Relaxed structures from a DFT study of PCl3 adsorbed on amorphous HfO2 with 6.7 OH per nm²

They can include metastable forms and reference structures, such as a clean host or a free molecule. Learned potentials proposed many of the starting structures, and made any amorphous part.

A slab (Cl3H14Hf28O63P), relaxed in r2SCAN+rVV10 with the first 49 atoms held:
109
Lattice="11.0452 0 0 -0.3012 10.8186 0 0 0 34" pbc="T T F"
H 3.936 6.808 5
O 4.146 7.473 5.655
H 0.503 1.544 6.021
H 2.618 3.776 6.006
O 1.034 0.885 6.479
O 1.971 3.436 6.627
H 6.892 8.544 6.691
O 1.544 9.102 6.869
O 9.528 8.735 7.066
Hf 3.057 7.979 7.209
H 4.377 10.627 7.22
O 2.018 6.307 7.3
O 4.565 9.685 7.311
O 6.901 8.257 7.61
Hf -0.088 9.996 7.559
O 10.165 4.413 7.75
Hf 2.333 1.742 7.914
O 4.261 1.958 7.916
Hf 1.026 4.792 7.981
H 6.879 6.044 7.958
O 9.872 0.572 8.287
O 6.962 5.309 8.578
O 7.571 2.533 8.751
Hf 8.725 8.243 8.782
O 1.72 0.124 8.932
Hf 5.617 9.168 9.042
O 1.548 3.061 9.13
Hf 8.717 4.309 9.109
O 3.958 7.954 9.117
Hf 5.618 2.347 9.356
O 9.403 6.454 9.389
O 10.53 9.066 9.431
O 5.564 0.263 9.567
Hf 8.797 1.012 9.78
O 7.66 9.826 9.836
O 0.983 5.385 9.872
O 5.046 4.194 9.951
O 6.887 7.56 9.973
O 9.74 2.813 10.215
Hf 6.206 5.764 10.69
O 1.466 8.172 10.661
Hf 0.733 10.249 10.7
Hf -0.152 6.857 10.828
Hf 0.517 3.438 10.92
O 7.726 4.499 10.956
O 4.279 2.079 11.061
O 6.846 1.814 11.203
Hf 3.387 7.977 11.179
O 5.192 9.052 11.168
O 9.971 0.158 11.248
O 0.989 1.48 11.335
O 4.173 6.114 11.329
O 2.799 10.174 11.548
Hf 5.156 0.3 11.637
O 10.297 5.039 11.594
Hf 4.025 4.003 11.765
O 9.402 8.088 11.787
Hf 7.378 8.703 11.752
O 2.088 3.874 12.162
O 6.732 6.89 12.471
O 6.681 10.459 12.515
Hf 7.479 3.123 12.612
O 5.77 4.242 12.607
O 0.453 9.901 12.726
O 0.386 6.873 12.921
Hf 10.79 1.068 12.969
O 8.855 1.709 13.223
O -0.075 3.153 13.219
O 3.01 8.111 13.246
O 4.413 0.175 13.526
Hf 10.22 5.144 13.58
Hf 10.155 8.574 13.742
O 8.277 4.69 13.806
O 7.952 8.768 13.842
Hf 2.246 10.084 13.758
H 5.79 4.863 13.926
O 3.197 5.205 14.021
O 1.558 1.227 14.076
O 6.571 1.871 14.109
Hf 7.916 0.145 14.167
Hf 1.859 3.329 14.165
O 3.897 2.863 14.306
Hf 7.415 6.689 14.381
Hf 1.927 6.798 14.383
O 9.65 10.517 14.376
O 9.455 6.826 14.616
O 0.743 5.046 14.817
O 5.874 5.306 14.844
O 0.982 8.622 14.868
Hf 4.927 1.325 15.093
O 3.113 10.676 15.708
O 6.2 10.677 15.688
Hf 4.183 4.671 15.81
O 6.641 7.633 15.965
H 6.111 9.749 15.977
O 2.346 3.577 16.248
O 2.952 6.457 16.175
H 6.052 7.129 16.548
H 2.538 10.711 16.477
Cl 9.366 1.707 16.586
O 5.046 2.806 16.614
H 1.672 4.13 16.66
P 10.812 0.173 16.79
H 3.148 6.912 16.998
Cl 9.276 9.405 17.241
H 5.471 2.806 17.473
O 4.909 5.536 17.489
H 5.629 5.199 18.024
Cl 0.422 0.653 18.711

A slab (Cl3H14Hf28O63P), relaxed in r2SCAN+rVV10 with the first 49 atoms held:
109
Lattice="11.0452 0 0 -0.3012 10.8186 0 0 0 34" pbc="T T F"
H 3.936 6.808 5
O 4.146 7.473 5.655
H 0.503 1.544 6.021
H 2.618 3.776 6.006
O 1.034 0.885 6.479
O 1.971 3.436 6.627
H 6.892 8.544 6.691
O 1.544 9.102 6.869
O 9.528 8.735 7.066
Hf 3.057 7.979 7.209
H 4.377 10.627 7.22
O 2.018 6.307 7.3
O 4.565 9.685 7.311
O 6.901 8.257 7.61
Hf -0.088 9.996 7.559
O 10.165 4.413 7.75
Hf 2.333 1.742 7.914
O 4.261 1.958 7.916
Hf 1.026 4.792 7.981
H 6.879 6.044 7.958
O 9.872 0.572 8.287
O 6.962 5.309 8.578
O 7.571 2.533 8.751
Hf 8.725 8.243 8.782
O 1.72 0.124 8.932
Hf 5.617 9.168 9.042
O 1.548 3.061 9.13
Hf 8.717 4.309 9.109
O 3.958 7.954 9.117
Hf 5.618 2.347 9.356
O 9.403 6.454 9.389
O 10.53 9.066 9.431
O 5.564 0.263 9.567
Hf 8.797 1.012 9.78
O 7.66 9.826 9.836
O 0.983 5.385 9.872
O 5.046 4.194 9.951
O 6.887 7.56 9.973
O 9.74 2.813 10.215
Hf 6.206 5.764 10.69
O 1.466 8.172 10.661
Hf 0.733 10.249 10.7
Hf -0.152 6.857 10.828
Hf 0.517 3.438 10.92
O 7.726 4.499 10.956
O 4.279 2.079 11.061
O 6.846 1.814 11.203
Hf 3.387 7.977 11.179
O 5.192 9.052 11.168
O 9.974 0.158 11.247
O 0.987 1.481 11.339
O 4.176 6.113 11.33
O 2.8 10.175 11.546
Hf 5.154 0.298 11.632
O 10.293 5.037 11.596
Hf 4.027 4.004 11.773
O 9.403 8.095 11.787
Hf 7.378 8.702 11.752
O 2.088 3.875 12.159
O 6.738 6.883 12.473
O 6.682 10.462 12.51
Hf 7.483 3.124 12.604
O 5.777 4.245 12.611
O 0.456 9.903 12.725
O 0.397 6.871 12.911
Hf 10.79 1.061 12.979
O 8.854 1.708 13.209
O -0.074 3.151 13.229
O 3.024 8.111 13.24
O 4.424 0.162 13.525
Hf 10.229 5.151 13.58
Hf 10.159 8.593 13.741
O 8.289 4.671 13.84
O 7.939 8.765 13.842
Hf 2.247 10.081 13.758
H 5.799 4.861 13.934
O 3.208 5.199 14.011
O 1.571 1.222 14.069
O 6.582 1.887 14.134
Hf 7.923 0.141 14.161
Hf 1.861 3.32 14.158
O 3.905 2.861 14.291
Hf 7.418 6.697 14.384
Hf 1.937 6.799 14.369
O 9.637 10.514 14.377
O 9.458 6.84 14.593
O 0.754 5.053 14.807
O 5.881 5.3 14.855
O 0.994 8.615 14.855
Hf 4.923 1.315 15.085
O 3.111 10.666 15.705
O 6.214 10.684 15.696
Hf 4.178 4.658 15.805
O 6.642 7.64 15.965
H 6.119 9.756 15.983
O 2.331 3.587 16.241
O 2.971 6.455 16.162
Cl 9.332 1.903 16.476
H 2.513 10.712 16.456
O 4.967 2.762 16.633
H 1.651 4.157 16.619
H 6.081 7.129 16.567
P 7.992 3.468 16.788
H 3.159 6.903 16.99
Cl 9.318 4.981 17.208
O 4.902 5.481 17.506
H 5.225 2.734 17.558
H 5.526 5.091 18.12
Cl 7.407 3.006 18.749

A slab (Cl3H14Hf28O63P), relaxed in r2SCAN+rVV10 with the first 49 atoms held:
109
Lattice="11.0452 0 0 -0.3012 10.8186 0 0 0 34" pbc="T T F"
H 3.936 6.808 5
O 4.146 7.473 5.655
H 0.503 1.544 6.021
H 2.618 3.776 6.006
O 1.034 0.885 6.479
O 1.971 3.436 6.627
H 6.892 8.544 6.691
O 1.544 9.102 6.869
O 9.528 8.735 7.066
Hf 3.057 7.979 7.209
H 4.377 10.627 7.22
O 2.018 6.307 7.3
O 4.565 9.685 7.311
O 6.901 8.257 7.61
Hf -0.088 9.996 7.559
O 10.165 4.413 7.75
Hf 2.333 1.742 7.914
O 4.261 1.958 7.916
Hf 1.026 4.792 7.981
H 6.879 6.044 7.958
O 9.872 0.572 8.287
O 6.962 5.309 8.578
O 7.571 2.533 8.751
Hf 8.725 8.243 8.782
O 1.72 0.124 8.932
Hf 5.617 9.168 9.042
O 1.548 3.061 9.13
Hf 8.717 4.309 9.109
O 3.958 7.954 9.117
Hf 5.618 2.347 9.356
O 9.403 6.454 9.389
O 10.53 9.066 9.431
O 5.564 0.263 9.567
Hf 8.797 1.012 9.78
O 7.66 9.826 9.836
O 0.983 5.385 9.872
O 5.046 4.194 9.951
O 6.887 7.56 9.973
O 9.74 2.813 10.215
Hf 6.206 5.764 10.69
O 1.466 8.172 10.661
Hf 0.733 10.249 10.7
Hf -0.152 6.857 10.828
Hf 0.517 3.438 10.92
O 7.726 4.499 10.956
O 4.279 2.079 11.061
O 6.846 1.814 11.203
Hf 3.387 7.977 11.179
O 5.192 9.052 11.168
O 9.958 0.162 11.261
O 0.98 1.478 11.333
O 4.175 6.112 11.33
O 2.795 10.175 11.545
Hf 5.155 0.299 11.634
O 10.298 5.038 11.596
Hf 7.382 8.702 11.748
Hf 4.026 4.003 11.767
O 9.405 8.089 11.791
O 2.088 3.872 12.162
O 6.736 6.888 12.47
O 6.685 10.46 12.496
Hf 7.481 3.123 12.612
O 5.773 4.236 12.611
O 0.448 9.901 12.726
O 0.39 6.871 12.919
Hf 10.792 1.063 12.982
O -0.072 3.153 13.225
O 3.019 8.109 13.24
O 8.861 1.719 13.255
O 4.421 0.161 13.524
Hf 10.226 5.149 13.582
O 8.284 4.692 13.807
Hf 10.161 8.586 13.751
O 7.949 8.768 13.84
Hf 2.245 10.086 13.756
H 5.803 4.863 13.921
O 3.207 5.198 14.014
O 1.579 1.224 14.052
O 6.568 1.862 14.112
Hf 7.913 0.134 14.157
Hf 1.863 3.328 14.161
O 3.894 2.854 14.3
Hf 7.42 6.696 14.379
Hf 1.935 6.8 14.374
O 9.645 10.519 14.396
O 9.46 6.834 14.622
O 0.75 5.048 14.82
O 5.887 5.308 14.839
O 0.992 8.618 14.86
Hf 4.92 1.321 15.088
O 6.183 10.644 15.684
O 3.101 10.679 15.706
Hf 4.199 4.674 15.803
H 6.088 9.707 15.947
O 6.632 7.646 15.954
O 2.966 6.463 16.163
O 2.364 3.596 16.251
H 6.057 7.135 16.544
H 2.504 10.716 16.458
O 5.069 2.813 16.6
H 1.701 4.187 16.629
P 9.033 1.071 16.775
Cl 10.88 1.934 16.894
H 3.171 6.921 16.982
H 5.72 2.84 17.305
O 4.919 5.553 17.48
Cl 9.033 10.109 17.704
H 5.595 5.183 18.05
Cl 8.028 2.124 18.25
